Relaxed structures: P31c Si3N4(10-10) on P21/m Bi2In4S9(001)

2 cells of Si3N4(10-10) on 2 of Bi2In4S9(001), with [1-210] along [010]; the film is strained by +1.4% and −0.9% in the plane and −0.1% along its normal. The learned potential PET-MAD placed the film on the substrate, for up to three pairs of terminations. DFT then relaxed up to 6 Å on each side of the interface, with the rest of the substrate held and the rest of the film rigid, and the same atoms of each slab alone.

The interface (16 Bi, 32 In, 96 N, 72 S and 72 Si atoms), relaxed in r2SCAN+rVV10:
288
Lattice="7.8496 0 0 0 11.127 0 0 0 67.2" pbc="T T F"
S 2.253 0.038 7.555
S 6.178 0.038 7.555
In 1.527 2.415 8.001
In 5.452 2.415 8.001
S 3.44 3.932 7.978
S 7.365 3.932 7.978
In 0.333 10.594 9.204
In 4.257 10.594 9.204
S 0.827 8.088 9.314
S 4.752 8.088 9.314
S 0.979 1.736 10.347
S 4.903 1.736 10.347
In 3.086 3.481 10.823
In 7.011 3.481 10.823
Bi 2.799 7.756 11.157
Bi 6.724 7.756 11.157
S 2.897 10.298 11.389
S 6.821 10.298 11.389
S 1.104 5.033 11.514
S 5.029 5.033 11.514
S 2.944 2.372 13.13
S 6.868 2.372 13.13
S 0.981 8.262 13.472
S 4.906 8.262 13.472
Bi 0.981 10.908 13.648
Bi 4.906 10.908 13.648
In 0.981 3.938 13.953
In 4.906 3.938 13.953
S 2.944 5.41 14.977
S 6.868 5.41 14.977
In 2.944 7.962 15.365
In 6.868 7.962 15.365
S 2.944 10.596 15.449
S 6.868 10.596 15.449
S 0.981 2.639 16.302
S 4.906 2.639 16.302
S 0.981 7.976 16.972
S 4.906 7.976 16.972
In 2.944 3.929 17.091
In 6.868 3.929 17.091
Bi 0.981 10.96 18.845
Bi 4.906 10.96 18.845
S 2.944 1.674 19.19
S 6.868 1.674 19.19
S 2.944 5.205 19.175
S 6.868 5.205 19.175
In 0.981 6.854 19.217
In 4.906 6.854 19.217
S 2.944 8.853 19.567
S 6.868 8.853 19.567
S 0.981 10.969 21.433
S 4.906 10.969 21.433
In 2.944 1.841 21.783
In 6.868 1.841 21.783
S 0.981 3.49 21.825
S 4.906 3.49 21.825
S 0.981 7.021 21.81
S 4.906 7.021 21.81
Bi 2.944 8.863 22.156
Bi 6.868 8.863 22.156
In 0.981 4.766 23.91
In 4.906 4.766 23.91
S 2.944 0.719 24.029
S 6.868 0.719 24.029
S 2.944 6.057 24.698
S 6.868 6.057 24.698
In 0.981 0.733 25.635
In 4.906 0.733 25.635
S 0.981 9.226 25.552
S 4.906 9.226 25.552
S 0.981 3.285 26.023
S 4.906 3.285 26.023
In 2.944 4.758 27.047
In 6.868 4.758 27.047
Bi 2.944 8.914 27.353
Bi 6.868 8.914 27.353
S 2.944 0.433 27.528
S 6.868 0.433 27.528
S 0.981 6.323 27.87
S 4.906 6.323 27.87
S 2.944 3.588 29.329
S 6.868 3.588 29.329
S 0.981 9.478 29.671
S 4.906 9.478 29.671
Bi 0.981 0.997 29.846
Bi 4.906 0.997 29.846
In 0.981 5.153 30.151
In 4.906 5.153 30.151
S 2.944 6.626 31.175
S 6.868 6.626 31.175
S 2.944 0.685 31.647
S 6.868 0.685 31.647
In 2.944 9.178 31.563
In 6.868 9.178 31.563
S 0.981 3.854 32.5
S 4.906 3.854 32.5
S 0.981 9.192 33.17
S 4.906 9.192 33.17
In 2.944 5.145 33.289
In 6.868 5.145 33.289
Bi 5.248 1.049 34.372
S 3.266 2.568 35.327
S 6.825 2.756 35.434
S 3.006 6.392 35.369
S 6.867 6.471 35.373
In 4.92 8.139 35.413
In 1.034 8.107 35.477
Bi 0.926 1.053 35.859
S 6.548 10.223 35.869
S 2.964 9.862 36.031
In 3.992 3.499 37.592
S 1.648 4.208 37.695
S 0.646 8.072 38.092
S 5.986 4.67 38.424
S 4.22 7.462 38.381
S 0.742 0.81 38.456
S 4.388 1.147 38.47
Bi 2.708 9.68 38.625
Bi 6.876 10.004 38.755
In 0.939 4.067 39.915
Si 4.208 1.691 40.487
Si 5.708 4.571 40.545
Si 4.166 7.333 40.495
N 4.587 3.323 40.885
N 4.504 8.958 41.045
N 7.239 9.75 41.056
N 2.604 1.926 41.249
N 7.236 4.242 41.226
N 5.063 6.068 41.217
N 2.564 7.463 41.276
N 5.034 0.523 41.38
N 2.201 4.739 41.465
Si 5.682 10.057 41.566
N 1.998 10.28 41.641
Si 3.175 3.469 41.881
Si 3.025 8.983 41.963
Si 2.128 6.172 42.347
Si 2.163 0.711 42.38
Si 0.401 10.086 42.4
Si 7.596 4.588 42.884
Si 5.072 6.173 42.981
N 0.561 0.613 43.054
Si 5.02 0.698 43.106
N 0.551 6.138 43.119
N 5.79 10.29 43.32
N 5.964 4.8 43.518
N 3.433 6.191 43.548
N 5.914 7.572 43.527
N 3.391 0.697 43.61
N 5.927 2.027 43.614
N 3.474 3.438 43.582
N 3.428 8.956 43.626
N 0.64 8.869 43.668
N 0.578 3.317 43.771
Si 7.597 1.782 44.043
Si 7.587 7.398 44.01
Si 5.109 3.455 44.146
Si 5.073 8.962 44.129
Si 2.096 3.442 44.639
Si 2.082 8.988 44.668
Si 3.11 6.217 45.237
Si 3.084 0.663 45.283
N 7.356 1.48 45.748
N 2.146 2.04 45.663
N 2.195 4.811 45.67
N 7.355 7.103 45.724
N 2.15 7.583 45.663
N 2.171 10.374 45.678
N 5.161 8.899 45.847
N 5.149 3.327 45.865
N 4.594 0.545 46.158
N 4.594 6.109 46.158
Si 5.766 1.801 46.419
Si 5.766 7.365 46.419
Si 0.859 1.799 46.791
Si 0.859 7.363 46.791
Si 4.786 4.58 46.983
Si 4.786 10.143 46.983
Si 1.84 4.582 47.356
Si 1.84 10.146 47.356
N 0.667 3.328 47.617
N 0.667 8.891 47.617
N 1.21 0.542 47.925
N 1.21 6.105 47.925
N 3.422 4.263 48.004
N 3.422 9.827 48.004
N 6.131 2.03 48.105
N 6.075 4.806 48.131
N 6.131 7.593 48.105
N 6.075 10.37 48.131
Si 7.04 3.441 48.533
Si 7.04 9.005 48.533
Si 6.011 0.657 49.128
Si 6.011 6.221 49.128
Si 1.137 0.666 49.654
Si 3.634 4.595 49.691
Si 1.137 6.229 49.654
Si 3.634 10.158 49.691
N 4.463 0.551 49.925
N 4.463 6.115 49.925
N 7.352 0.662 50.235
N 7.349 3.445 50.239
N 1.982 4.815 50.211
N 7.352 6.226 50.235
N 7.349 9.008 50.239
N 1.982 10.379 50.211
N 1.983 2.034 50.261
N 1.983 7.597 50.261
N 4.464 3.334 50.544
N 4.464 8.898 50.544
Si 3.636 1.814 50.779
Si 1.136 3.448 50.817
Si 3.636 7.377 50.779
Si 1.136 9.011 50.817
Si 6.009 3.44 51.347
Si 6.009 9.003 51.347
Si 7.041 0.661 51.941
Si 7.041 6.225 51.941
N 6.076 2.026 52.345
N 6.076 7.589 52.345
N 6.132 4.814 52.368
N 6.132 10.377 52.368
N 3.421 1.482 52.464
N 1.206 3.321 52.545
N 3.421 7.046 52.464
N 1.206 8.884 52.545
N 0.669 0.545 52.856
N 0.669 6.109 52.856
Si 1.842 1.801 53.117
Si 1.842 7.365 53.117
Si 4.784 1.799 53.488
Si 4.784 7.363 53.488
Si 0.862 4.58 53.681
Si 0.862 10.143 53.681
Si 5.765 4.582 54.054
Si 5.765 10.146 54.054
N 4.592 3.328 54.314
N 4.592 8.891 54.314
N 5.135 0.542 54.623
N 5.135 6.105 54.623
N 7.347 4.263 54.702
N 7.347 9.827 54.702
N 2.185 2.018 54.793
N 2.159 4.807 54.773
N 2.185 7.581 54.793
N 2.159 10.371 54.773
Si 3.088 3.435 55.187
Si 3.088 8.998 55.187
Si 2.078 0.627 55.801
Si 2.078 6.191 55.801
Si 5.048 0.615 56.338
Si 5.048 6.178 56.338
Si 7.583 4.561 56.434
Si 7.583 10.124 56.434
N 0.626 0.486 56.739
N 0.626 6.05 56.739
N 3.414 0.604 56.873
N 3.388 3.453 56.865
N 5.893 4.758 56.859
N 3.414 6.167 56.873
N 3.388 9.017 56.865
N 5.893 10.321 56.859
N 5.75 1.899 57.195
N 5.75 7.463 57.195
N 0.52 3.344 57.369
Si 5.018 3.4 57.354
N 0.52 8.907 57.369
Si 5.018 8.964 57.354
Si 2.097 3.452 58.034
Si 2.097 9.016 58.034
Si 0.38 1.661 58.068
Si 0.38 7.225 58.068
Si 3.006 0.706 58.546
Si 3.006 6.269 58.546
N 1.975 1.95 58.808
N 1.975 7.514 58.808
Si 5.804 1.641 59.003
Si 5.804 7.204 59.003
N 5.081 3.267 59.17
N 2.576 4.672 59.164
N 5.081 8.831 59.17
N 2.576 10.235 59.164
N 7.303 1.201 59.355
N 7.303 6.764 59.355
N 4.501 0.623 59.498
N 4.501 6.187 59.498
Si 4.191 4.548 59.652
Si 4.191 10.111 59.652

The strained slab of P31c Si3N4(10-10) alone (96 N and 72 Si atoms), relaxed in r2SCAN+rVV10:
168
Lattice="7.8496 0 0 0 11.127 0 0 0 32" pbc="T T F"
Si 4.21 1.769 6.57
Si 4.21 7.332 6.57
N 4.522 3.401 6.727
N 4.522 8.964 6.727
N 7.314 4 6.853
N 7.315 9.563 6.853
N 5.098 0.491 7.046
N 5.098 6.055 7.046
N 2.594 1.894 7.065
N 2.594 7.458 7.065
Si 5.813 4.434 7.221
Si 5.814 9.998 7.221
N 1.991 4.734 7.416
N 1.991 10.297 7.416
Si 3.025 3.488 7.677
Si 3.025 9.051 7.677
Si 0.391 4.447 8.146
Si 0.392 10.011 8.146
Si 2.111 0.674 8.19
Si 2.111 6.237 8.19
N 0.529 0.562 8.848
N 0.529 6.125 8.848
Si 5.022 0.63 8.864
Si 5.022 6.194 8.864
N 5.756 4.685 9.022
N 5.756 10.249 9.022
N 3.394 0.671 9.37
N 5.901 1.981 9.358
N 3.425 3.384 9.355
N 3.394 6.235 9.37
N 5.901 7.544 9.358
N 3.425 8.948 9.355
N 0.644 3.264 9.463
N 0.644 8.828 9.463
Si 7.591 1.785 9.773
Si 7.59 7.349 9.773
Si 5.06 3.397 9.889
Si 5.06 8.961 9.889
Si 2.084 3.406 10.424
Si 2.084 8.97 10.424
Si 3.089 0.646 11.047
Si 3.089 6.21 11.047
N 2.185 4.793 11.442
N 2.185 10.356 11.442
N 7.358 1.507 11.497
N 2.163 2.022 11.457
N 7.358 7.071 11.497
N 2.163 7.586 11.457
N 5.16 3.33 11.609
N 5.16 8.894 11.609
N 4.596 0.536 11.923
N 4.596 6.099 11.923
Si 5.768 1.792 12.183
Si 5.768 7.355 12.183
Si 0.861 1.79 12.555
Si 0.861 7.353 12.555
Si 4.788 4.571 12.747
Si 4.788 10.134 12.747
Si 1.842 4.573 13.12
Si 1.842 10.136 13.12
N 0.669 3.318 13.381
N 0.669 8.882 13.381
N 1.212 0.532 13.689
N 1.212 6.096 13.689
N 3.424 4.254 13.769
N 3.424 9.817 13.769
N 6.133 2.02 13.87
N 6.077 4.797 13.895
N 6.133 7.584 13.87
N 6.077 10.36 13.895
Si 7.042 3.432 14.297
Si 7.042 8.995 14.297
Si 6.013 0.648 14.892
Si 6.013 6.212 14.892
Si 1.139 0.656 15.419
Si 1.139 6.22 15.419
Si 3.636 4.585 15.455
Si 3.636 10.149 15.455
N 4.465 0.542 15.689
N 4.465 6.106 15.689
N 7.354 0.653 16
N 1.984 2.024 16.026
N 7.351 3.436 16.003
N 1.984 4.806 15.975
N 7.354 6.216 16
N 1.984 7.588 16.026
N 7.351 8.999 16.003
N 1.984 10.369 15.975
N 4.466 3.325 16.309
N 4.466 8.888 16.309
Si 3.638 1.804 16.543
Si 3.638 7.368 16.543
Si 1.137 3.438 16.581
Si 1.137 9.002 16.581
Si 6.011 3.43 17.112
Si 6.011 8.994 17.112
Si 7.043 0.652 17.705
Si 7.043 6.215 17.705
N 6.078 2.016 18.109
N 6.134 4.804 18.133
N 6.078 7.58 18.109
N 6.134 10.368 18.133
N 3.422 1.473 18.228
N 3.422 7.036 18.228
N 1.208 3.311 18.31
N 1.208 8.875 18.31
N 0.671 0.536 18.62
N 0.671 6.099 18.62
Si 1.843 1.792 18.881
Si 1.843 7.355 18.881
Si 4.786 1.79 19.252
Si 4.786 7.353 19.252
Si 0.863 4.571 19.445
Si 0.863 10.134 19.445
Si 5.767 4.573 19.818
Si 5.767 10.136 19.818
N 4.594 3.318 20.079
N 4.594 8.882 20.079
N 5.137 0.532 20.387
N 5.137 6.096 20.387
N 7.349 4.254 20.466
N 2.161 4.798 20.537
N 7.349 9.817 20.466
N 2.161 10.361 20.537
N 2.187 2.008 20.557
N 2.187 7.572 20.557
Si 3.09 3.425 20.951
Si 3.09 8.989 20.951
Si 2.079 0.618 21.565
Si 2.079 6.182 21.565
Si 5.05 0.605 22.102
Si 5.05 6.169 22.102
Si 7.585 4.551 22.198
Si 7.585 10.115 22.198
N 0.628 0.477 22.503
N 0.628 6.04 22.503
N 3.416 0.594 22.637
N 3.39 3.444 22.63
N 5.895 4.748 22.623
N 3.416 6.158 22.637
N 3.39 9.007 22.63
N 5.895 10.312 22.623
N 5.752 1.89 22.96
N 5.752 7.453 22.96
N 0.521 3.334 23.133
Si 5.02 3.391 23.118
N 0.521 8.898 23.133
Si 5.02 8.955 23.118
Si 0.382 1.652 23.833
Si 2.099 3.443 23.798
Si 0.382 7.215 23.833
Si 2.099 9.006 23.798
Si 3.008 0.697 24.31
Si 3.008 6.26 24.31
N 1.976 1.941 24.573
N 1.976 7.504 24.573
Si 5.806 1.631 24.767
Si 5.806 7.195 24.767
N 5.083 3.258 24.935
N 2.577 4.662 24.928
N 5.083 8.821 24.935
N 2.577 10.226 24.928
N 7.304 1.191 25.119
N 7.304 6.755 25.119
N 4.503 0.614 25.262
N 4.503 6.177 25.262
Si 4.193 4.539 25.416
Si 4.193 10.102 25.416

The interface (16 Bi, 32 In, 96 N, 72 S and 72 Si atoms), relaxed in r2SCAN+rVV10:
288
Lattice="7.8496 0 0 0 11.127 0 0 0 67.2" pbc="T T F"
S 2.934 2.212 7.679
S 6.859 2.212 7.679
S 0.987 8.761 8.194
S 4.912 8.761 8.194
In 0.974 3.622 8.562
In 4.898 3.622 8.562
S 2.939 5.414 8.978
S 6.864 5.414 8.978
Bi 0.988 0.069 9.095
Bi 4.913 0.069 9.095
In 2.947 7.975 9.795
In 6.872 7.975 9.795
S 2.95 10.498 10.754
S 6.874 10.498 10.754
S 0.979 2.996 11.038
S 4.903 2.996 11.038
S 0.984 7.207 11.344
S 4.908 7.207 11.344
In 2.941 4.548 11.422
In 6.866 4.548 11.422
Bi 0.981 10.96 13.469
Bi 4.906 10.96 13.469
S 2.944 1.674 13.814
S 6.868 1.674 13.814
S 2.944 5.205 13.799
S 6.868 5.205 13.799
In 0.981 6.854 13.841
In 4.906 6.854 13.841
S 2.944 8.853 14.191
S 6.868 8.853 14.191
S 0.981 10.969 16.057
S 4.906 10.969 16.057
In 2.944 1.841 16.407
In 6.868 1.841 16.407
S 0.981 3.49 16.449
S 4.906 3.49 16.449
S 0.981 7.021 16.434
S 4.906 7.021 16.434
Bi 2.944 8.863 16.78
Bi 6.868 8.863 16.78
In 0.981 4.766 18.534
In 4.906 4.766 18.534
S 2.944 0.719 18.653
S 6.868 0.719 18.653
S 2.944 6.057 19.323
S 6.868 6.057 19.323
S 0.981 9.226 20.176
S 4.906 9.226 20.176
In 0.981 0.733 20.259
In 4.906 0.733 20.259
S 0.981 3.285 20.647
S 4.906 3.285 20.647
In 2.944 4.758 21.671
In 6.868 4.758 21.671
Bi 2.944 8.914 21.977
Bi 6.868 8.914 21.977
S 2.944 0.433 22.152
S 6.868 0.433 22.152
S 0.981 6.323 22.494
S 4.906 6.323 22.494
S 2.944 3.588 23.953
S 6.868 3.588 23.953
S 0.981 9.478 24.295
S 4.906 9.478 24.295
Bi 0.981 0.997 24.47
Bi 4.906 0.997 24.47
In 0.981 5.153 24.775
In 4.906 5.153 24.775
S 2.944 6.626 25.799
S 6.868 6.626 25.799
In 2.944 9.178 26.187
In 6.868 9.178 26.187
S 2.944 0.685 26.271
S 6.868 0.685 26.271
S 0.981 3.854 27.124
S 4.906 3.854 27.124
S 0.981 9.192 27.794
S 4.906 9.192 27.794
In 2.944 5.145 27.913
In 6.868 5.145 27.913
Bi 0.981 1.049 29.667
Bi 4.906 1.049 29.667
S 2.944 2.89 30.012
S 6.868 2.89 30.012
S 2.944 6.421 29.997
S 6.868 6.421 29.997
In 0.981 8.07 30.04
In 4.906 8.07 30.04
S 2.944 10.069 30.389
S 6.868 10.069 30.389
S 0.981 1.058 32.255
S 4.906 1.058 32.255
In 2.944 3.057 32.605
In 6.868 3.057 32.605
S 0.981 4.706 32.647
S 4.906 4.706 32.647
S 0.981 8.237 32.633
S 4.906 8.237 32.633
Bi 2.944 10.078 32.978
Bi 6.868 10.078 32.978
In 5.384 5.396 34.947
S 6.578 2.774 35.12
In 1.211 5.297 35.116
S 2.51 2.85 35.173
S 3.239 6.866 35.191
S 7.198 6.849 35.53
S 4.513 10.648 35.778
S 0.61 10.671 36.295
In 4.552 1.957 36.383
In 0.3 2.021 36.963
In 3.856 6.715 37.534
Bi 2.739 10.179 37.541
S 4.731 4.422 37.554
S 0.769 4.352 37.866
S 2.524 1.632 38.366
S 6.15 1.39 38.55
S 1.698 7.455 38.453
S 5.683 7.639 38.883
In 6.644 5.169 39.068
Bi 6.939 10.134 39.256
Si 2.49 2.212 40.392
Si 2.354 7.785 40.4
N 2.849 3.851 40.841
N 5.631 4.734 40.924
N 2.796 9.435 40.854
N 5.612 10.21 41.02
N 3.368 1.021 41.225
N 0.901 2.386 41.16
N 3.281 6.591 41.181
Si 4.019 5.001 41.265
N 0.823 8 41.263
Si 4.007 10.54 41.317
N 0.286 5.218 41.562
N 0.254 10.763 41.575
Si 1.371 3.944 41.769
Si 1.36 9.514 41.854
Si 0.469 1.2 42.297
Si 0.463 6.744 42.341
Si 6.519 5.021 42.361
Si 6.478 10.591 42.454
Si 3.353 6.734 42.919
N 6.739 1.11 43.024
Si 3.369 1.173 42.952
N 6.73 6.651 43.033
N 4.143 5.205 43.084
N 4.17 10.762 43.13
N 1.743 1.169 43.496
N 4.252 2.505 43.5
N 1.766 3.911 43.471
N 1.747 6.743 43.515
N 4.247 8.06 43.489
N 1.778 9.496 43.522
N 6.806 3.804 43.611
N 6.804 9.36 43.66
Si 5.922 2.326 43.94
Si 5.917 7.861 43.941
Si 3.411 3.937 43.992
Si 3.426 9.487 44.019
Si 0.434 3.938 44.548
Si 0.434 9.498 44.586
Si 1.435 1.174 45.173
Si 1.438 6.731 45.183
N 5.698 2.029 45.65
N 0.494 2.547 45.577
N 0.528 5.317 45.581
N 0.505 8.107 45.598
N 0.526 10.889 45.587
N 3.511 3.87 45.731
N 5.696 7.584 45.653
N 3.519 9.431 45.744
N 2.937 1.067 46.064
N 2.937 6.631 46.064
Si 4.109 2.323 46.324
Si 4.109 7.887 46.324
Si 7.052 2.321 46.696
Si 7.052 7.885 46.696
Si 3.13 5.102 46.888
Si 3.13 10.666 46.888
Si 0.183 5.105 47.261
Si 0.183 10.668 47.261
N 6.86 3.85 47.522
N 6.86 9.414 47.522
N 7.403 1.064 47.83
N 7.403 6.628 47.83
N 1.765 4.785 47.91
N 1.765 10.349 47.91
N 4.474 2.552 48.011
N 4.418 5.329 48.036
N 4.474 8.116 48.011
N 4.418 10.892 48.036
Si 5.383 3.964 48.438
Si 5.383 9.527 48.438
Si 4.354 1.18 49.033
Si 4.354 6.743 49.033
Si 7.33 1.188 49.559
Si 1.977 5.117 49.596
Si 7.33 6.752 49.559
Si 1.977 10.68 49.596
N 2.807 1.074 49.83
N 2.807 6.637 49.83
N 5.695 1.184 50.141
N 5.692 3.967 50.144
N 0.325 5.337 50.116
N 5.695 6.748 50.141
N 5.692 9.531 50.144
N 0.325 10.901 50.116
N 0.326 2.556 50.166
N 0.326 8.12 50.166
N 2.807 3.857 50.449
N 2.807 9.42 50.449
Si 1.979 2.336 50.684
Si 7.328 3.97 50.722
Si 1.979 7.899 50.684
Si 7.328 9.534 50.722
Si 4.352 3.962 51.253
Si 4.352 9.526 51.253
Si 5.385 1.184 51.846
Si 5.385 6.747 51.846
N 4.419 2.548 52.25
N 4.475 5.336 52.273
N 4.419 8.111 52.25
N 4.475 10.899 52.273
N 1.764 2.005 52.369
N 1.764 7.568 52.369
N 7.399 3.843 52.451
N 7.399 9.406 52.451
N 6.862 1.067 52.761
N 6.862 6.631 52.761
Si 0.185 2.323 53.022
Si 0.185 7.887 53.022
Si 3.127 2.321 53.393
Si 3.127 7.885 53.393
Si 7.054 5.102 53.586
Si 7.054 10.666 53.586
Si 4.108 5.105 53.959
Si 4.108 10.668 53.959
N 2.935 3.85 54.219
N 2.935 9.414 54.219
N 3.478 1.064 54.528
N 3.478 6.628 54.528
N 5.69 4.785 54.607
N 5.69 10.349 54.607
N 0.528 2.54 54.698
N 0.502 5.33 54.678
N 0.528 8.104 54.698
N 0.502 10.893 54.678
Si 1.431 3.957 55.092
Si 1.431 9.521 55.092
Si 0.421 1.15 55.706
Si 0.421 6.713 55.706
Si 3.392 1.137 56.243
Si 3.392 6.7 56.243
Si 5.926 5.083 56.339
Si 5.926 10.647 56.339
N 6.819 1.008 56.644
N 6.819 6.572 56.644
N 1.758 1.126 56.778
N 1.731 3.975 56.77
N 4.236 5.28 56.764
N 1.758 6.689 56.778
N 1.731 9.539 56.77
N 4.236 10.844 56.764
N 4.093 2.422 57.1
N 4.093 7.985 57.1
Si 3.361 3.923 57.259
N 6.712 3.866 57.274
N 6.712 9.43 57.274
Si 3.361 9.486 57.259
Si 0.44 3.974 57.939
Si 0.44 9.538 57.939
Si 6.573 2.184 57.974
Si 6.573 7.747 57.974
Si 1.349 1.228 58.451
Si 1.349 6.792 58.451
N 0.318 2.473 58.713
N 0.318 8.036 58.713
Si 4.147 2.163 58.908
Si 4.147 7.727 58.908
N 3.424 3.789 59.075
N 0.919 5.194 59.069
N 3.424 9.353 59.075
N 0.919 10.758 59.069
N 5.646 1.723 59.26
N 5.646 7.286 59.26
N 2.844 1.145 59.403
N 2.844 6.709 59.403
Si 2.534 5.07 59.557
Si 2.534 10.634 59.557
